Relaxed surfaces of Ni21Sn2B6 (Fm-3m)

Miller indices refer to the conventional cell with roughly a = 10.5 Å. A slab's termination, or an adsorbate's site, needn't be the most stable one. Unless it was free, the lattice is the bulk crystal's, which may come from another functional.

A (111) slab (12 B, 42 Ni and 4 Sn atoms, net moment 5.2 μB), relaxed in r2SCAN with the first 29 atoms held:
58
Lattice="7.4149 0 0 -3.7074 6.4215 0 0 0 25.4444" pbc="T T F"
Ni -1.196 2.133 6.005
Ni 1.196 2.133 6.005
Ni -2.458 4.319 6.005
Ni 0 4.281 5.954
Ni 2.458 4.319 6.005
Ni -1.262 6.391 6.005
Ni 1.262 6.391 6.005
Sn 3.707 2.14 6.696
Ni 0 0 6.789
B 0 1.898 7.581
B -2.063 5.472 7.581
B 2.063 5.472 7.581
Ni -1.237 3.567 7.97
Ni 1.237 3.567 7.97
Ni 0 5.709 7.97
Ni 1.802 1.04 8.219
Ni 5.613 1.04 8.219
Ni 3.707 4.341 8.219
Ni 0 1.964 9.611
Ni -2.007 5.44 9.611
Ni 2.007 5.44 9.611
Ni 3.707 0.701 9.908
Ni 2.461 2.86 9.908
Ni 4.954 2.86 9.908
B 1.687 0.974 10.295
B 5.727 0.974 10.295
B 3.707 4.473 10.295
Sn 0 4.281 10.431
Ni 0 0 11
Ni -1.213 2.135 11.946
Ni 1.213 2.135 11.946
Ni -2.465 4.304 11.946
Ni 2.465 4.304 11.946
Ni -1.252 6.404 11.946
Ni 1.252 6.404 11.946
Ni 3.707 2.14 11.952
Ni 0 4.281 12.883
Sn 0 0 13.465
B -1.695 3.302 13.591
B 1.695 3.302 13.591
B 0 6.239 13.591
Ni 2.45 1.414 13.991
Ni 4.965 1.414 13.991
Ni 3.707 3.593 13.991
Ni 0 2.323 14.273
Ni -1.695 5.26 14.273
Ni 1.695 5.26 14.273
Ni -1.721 3.287 15.666
Ni 1.721 3.287 15.666
Ni 0 6.269 15.666
Ni 1.232 0.712 16.02
Ni 6.182 0.712 16.02
Ni 3.707 4.998 16.02
B 0 2.363 16.283
B -1.661 5.24 16.283
B 1.661 5.24 16.283
Sn 3.707 2.14 16.507
Ni 0 4.281 16.98

A (111) slab (12 B, 42 Ni and 4 Sn atoms, net moment 5 μB), relaxed in r2SCAN with the first 29 atoms held:
58
Lattice="7.4149 0 0 -3.7074 6.4215 0 0 0 25.4444" pbc="T T F"
Ni 0 4.281 5.962
Sn 3.707 2.14 6.441
B 0 2.363 6.66
B -1.661 5.24 6.66
B 1.661 5.24 6.66
Ni 1.233 0.712 6.923
Ni 6.182 0.712 6.923
Ni 3.707 4.998 6.923
Ni -1.72 3.288 7.278
Ni 1.72 3.288 7.278
Ni 0 6.267 7.278
Ni 0 2.319 8.67
Ni -1.699 5.262 8.67
Ni 1.699 5.262 8.67
Ni 2.451 1.415 8.956
Ni 4.964 1.415 8.956
Ni 3.707 3.591 8.956
B -1.687 3.307 9.351
B 1.687 3.307 9.351
B 0 6.23 9.351
Sn 0 0 9.487
Ni 0 4.281 10.056
Ni -1.214 2.14 11
Ni 1.214 2.14 11
Ni 3.707 2.14 11
Ni -2.461 4.3 11
Ni 2.461 4.3 11
Ni -1.247 6.403 11
Ni 1.247 6.403 11
Ni 0 0 11.931
Sn 0 4.281 12.523
B 1.689 0.975 12.663
B 5.726 0.975 12.663
B 3.707 4.471 12.663
Ni 3.707 0.708 13.023
Ni 2.467 2.857 13.023
Ni 4.948 2.857 13.023
Ni 0 1.936 13.346
Ni -2.031 5.453 13.346
Ni 2.031 5.453 13.346
Ni 1.814 1.047 14.738
Ni 5.601 1.047 14.738
Ni 3.707 4.327 14.738
Ni -1.238 3.566 14.967
Ni 1.238 3.566 14.967
Ni 0 5.711 14.967
B 0 1.903 15.371
B -2.06 5.47 15.371
B 2.06 5.47 15.371
Ni 0 0 16.153
Sn 3.707 2.14 16.282
Ni -1.195 2.135 16.945
Ni 1.195 2.135 16.945
Ni -2.456 4.319 16.945
Ni 2.456 4.319 16.945
Ni -1.261 6.389 16.945
Ni 1.261 6.389 16.945
Ni 0 4.281 16.981

A (111) slab with H2O added as an adsorbate (12 B, 2 H, 42 Ni, 1 O and 4 Sn atoms, net moment 5.9 μB), relaxed in r2SCAN with the first 29 atoms held:
61
Lattice="7.4149 0 0 -3.7074 6.4215 0 0 0 25.4444" pbc="T T F"
Ni -1.196 2.133 6.005
Ni 1.196 2.133 6.005
Ni -2.458 4.319 6.005
Ni 0 4.281 5.954
Ni 2.458 4.319 6.005
Ni -1.262 6.391 6.005
Ni 1.262 6.391 6.005
Sn 3.707 2.14 6.696
Ni 0 0 6.789
B 0 1.898 7.581
B -2.063 5.472 7.581
B 2.063 5.472 7.581
Ni -1.237 3.567 7.97
Ni 1.237 3.567 7.97
Ni 0 5.709 7.97
Ni 1.802 1.04 8.219
Ni 5.613 1.04 8.219
Ni 3.707 4.341 8.219
Ni 0 1.964 9.611
Ni -2.007 5.44 9.611
Ni 2.007 5.44 9.611
Ni 3.707 0.701 9.908
Ni 2.461 2.86 9.908
Ni 4.954 2.86 9.908
B 1.687 0.974 10.295
B 5.727 0.974 10.295
B 3.707 4.473 10.295
Sn 0 4.281 10.431
Ni 0 0 11
Ni -1.213 2.134 11.948
Ni 1.211 2.134 11.946
Ni -2.466 4.304 11.948
Ni 2.463 4.305 11.943
Ni -1.253 6.404 11.946
Ni 1.252 6.402 11.943
Ni 3.707 2.14 11.956
Ni 0 4.281 12.881
Sn 0.001 0.001 13.463
B -1.699 3.3 13.591
B 1.697 3.302 13.587
B 0.001 6.24 13.587
Ni 2.444 1.411 14
Ni 4.967 1.408 13.998
Ni 3.703 3.597 13.998
Ni -0.002 2.323 14.267
Ni -1.697 5.259 14.267
Ni 1.701 5.263 14.268
Ni -1.705 3.297 15.663
Ni 1.69 3.308 15.668
Ni 0.002 6.231 15.669
Ni 1.235 0.714 16.047
Ni 6.182 0.713 16.042
Ni 3.708 4.997 16.041
B 0.006 2.349 16.279
B 1.669 5.245 16.292
B -1.671 5.253 16.279
Sn 3.695 2.134 16.462
Ni 0.004 4.284 17.089
H -0.918 2.863 18.87
O -0.789 3.819 18.94
H -1.678 4.193 18.883

A (111) slab with H2O added as an adsorbate (12 B, 2 H, 42 Ni, 1 O and 4 Sn atoms, net moment 5.5 μB), relaxed in r2SCAN with the first 29 atoms held:
61
Lattice="7.4149 0 0 -3.7074 6.4215 0 0 0 25.4444" pbc="T T F"
Ni 0 4.281 5.962
Sn 3.707 2.14 6.441
B 0 2.363 6.66
B -1.661 5.24 6.66
B 1.661 5.24 6.66
Ni 1.233 0.712 6.923
Ni 6.182 0.712 6.923
Ni 3.707 4.998 6.923
Ni -1.72 3.288 7.278
Ni 1.72 3.288 7.278
Ni 0 6.267 7.278
Ni 0 2.319 8.67
Ni -1.699 5.262 8.67
Ni 1.699 5.262 8.67
Ni 2.451 1.415 8.956
Ni 4.964 1.415 8.956
Ni 3.707 3.591 8.956
B -1.687 3.307 9.351
B 1.687 3.307 9.351
B 0 6.23 9.351
Sn 0 0 9.487
Ni 0 4.281 10.056
Ni -1.214 2.14 11
Ni 1.214 2.14 11
Ni 3.707 2.14 11
Ni -2.461 4.3 11
Ni 2.461 4.3 11
Ni -1.247 6.403 11
Ni 1.247 6.403 11
Ni 7.414 0 11.932
Sn 0 4.277 12.52
B 1.692 0.979 12.664
B 5.729 0.974 12.661
B 3.709 4.467 12.661
Ni 3.707 0.709 13.023
Ni 2.462 2.859 13.029
Ni 4.95 2.856 13.022
Ni 0.009 1.934 13.348
Ni 2.032 5.444 13.345
Ni -2.027 5.46 13.34
Ni 5.614 1.04 14.726
Ni 3.715 4.333 14.733
Ni 1.807 1.048 14.752
Ni -1.223 3.572 14.95
Ni 1.257 3.532 15.018
Ni 0.022 5.698 14.951
B 0.001 1.902 15.381
B -2.053 5.465 15.363
B 2.069 5.473 15.371
Ni 0.002 0 16.15
Sn 3.703 2.15 16.23
Ni -1.23 2.15 16.917
Ni -2.455 4.322 16.944
Ni -1.23 6.371 16.922
Ni 1.262 6.4 16.941
Ni 1.201 2.133 17.037
Ni -0.006 4.294 16.967
Ni 2.471 4.342 16.959
H 0.512 0.872 19.007
O 1.022 1.697 19.055
H 0.401 2.366 19.377

A (111) slab with NH3 added as an adsorbate (12 B, 3 H, 1 N, 42 Ni and 4 Sn atoms, net moment 5.3 μB), relaxed in r2SCAN with the first 29 atoms held:
62
Lattice="7.4149 0 0 -3.7074 6.4215 0 0 0 25.4444" pbc="T T F"
Ni 0 4.281 5.962
Sn 3.707 2.14 6.441
B 0 2.363 6.66
B -1.661 5.24 6.66
B 1.661 5.24 6.66
Ni 1.233 0.712 6.923
Ni 6.182 0.712 6.923
Ni 3.707 4.998 6.923
Ni -1.72 3.288 7.278
Ni 1.72 3.288 7.278
Ni 0 6.267 7.278
Ni 0 2.319 8.67
Ni -1.699 5.262 8.67
Ni 1.699 5.262 8.67
Ni 2.451 1.415 8.956
Ni 4.964 1.415 8.956
Ni 3.707 3.591 8.956
B -1.687 3.307 9.351
B 1.687 3.307 9.351
B 0 6.23 9.351
Sn 0 0 9.487
Ni 0 4.281 10.056
Ni -1.214 2.14 11
Ni 1.214 2.14 11
Ni 3.707 2.14 11
Ni -2.461 4.3 11
Ni 2.461 4.3 11
Ni -1.247 6.403 11
Ni 1.247 6.403 11
Ni 3.707 6.421 11.932
Sn -0.006 4.283 12.52
B 1.693 0.976 12.664
B 5.723 0.979 12.66
B 3.708 4.475 12.661
Ni 3.706 0.702 13.029
Ni 2.468 2.856 13.024
Ni 4.947 2.86 13.024
Ni 0.008 1.936 13.34
Ni -2.028 5.462 13.349
Ni 2.022 5.459 13.343
Ni 5.612 1.049 14.73
Ni 3.708 4.349 14.727
Ni 1.807 1.036 14.755
Ni 1.235 3.593 14.948
Ni -1.23 3.577 14.954
Ni -0.024 5.744 15.018
B -0.003 1.91 15.362
B -2.055 5.477 15.392
B 2.063 5.478 15.369
Ni 7.412 0.001 16.153
Sn 3.71 2.136 16.197
Ni -1.198 2.133 16.944
Ni 1.191 2.171 16.919
Ni -2.466 4.285 16.923
Ni 2.463 4.312 16.941
Ni 0.006 4.267 16.963
Ni 1.288 6.393 16.954
Ni -1.255 6.405 17.066
N 2.177 0.115 19.041
H 1.179 0.147 19.224
H 2.606 0.944 19.439
H -1.141 5.718 19.499

A (111) slab with NH3 added as an adsorbate (12 B, 3 H, 1 N, 42 Ni and 4 Sn atoms, net moment 6 μB), relaxed in r2SCAN with the first 29 atoms held:
62
Lattice="7.4149 0 0 -3.7074 6.4215 0 0 0 25.4444" pbc="T T F"
Ni -1.196 2.133 6.005
Ni 1.196 2.133 6.005
Ni -2.458 4.319 6.005
Ni 0 4.281 5.954
Ni 2.458 4.319 6.005
Ni -1.262 6.391 6.005
Ni 1.262 6.391 6.005
Sn 3.707 2.14 6.696
Ni 0 0 6.789
B 0 1.898 7.581
B -2.063 5.472 7.581
B 2.063 5.472 7.581
Ni -1.237 3.567 7.97
Ni 1.237 3.567 7.97
Ni 0 5.709 7.97
Ni 1.802 1.04 8.219
Ni 5.613 1.04 8.219
Ni 3.707 4.341 8.219
Ni 0 1.964 9.611
Ni -2.007 5.44 9.611
Ni 2.007 5.44 9.611
Ni 3.707 0.701 9.908
Ni 2.461 2.86 9.908
Ni 4.954 2.86 9.908
B 1.687 0.974 10.295
B 5.727 0.974 10.295
B 3.707 4.473 10.295
Sn 0 4.281 10.431
Ni 0 0 11
Ni -1.211 2.134 11.947
Ni 1.211 2.134 11.948
Ni -2.463 4.305 11.944
Ni 2.465 4.305 11.948
Ni -1.253 6.401 11.944
Ni 1.253 6.402 11.946
Ni 3.707 2.14 11.957
Ni -0.001 4.281 12.879
Sn 7.412 0.001 13.465
B -1.699 3.301 13.585
B 1.698 3.3 13.589
B -0.002 6.241 13.585
Ni 2.448 1.409 13.998
Ni 4.968 1.411 14
Ni 3.71 3.596 13.997
Ni 0 2.325 14.27
Ni -1.7 5.262 14.269
Ni 1.694 5.259 14.27
Ni -1.698 3.306 15.662
Ni 1.709 3.294 15.658
Ni -0.006 6.236 15.663
Ni 1.228 0.713 16.036
Ni 6.176 0.714 16.045
Ni 3.703 5 16.037
B -0.005 2.347 16.287
B -1.681 5.25 16.298
B 1.671 5.251 16.29
Sn 3.716 2.133 16.473
Ni -0.004 4.283 17.061
H 1.425 3.573 18.961
N 0.486 3.959 18.973
H -0.129 3.282 19.409
H 0.496 4.805 19.53
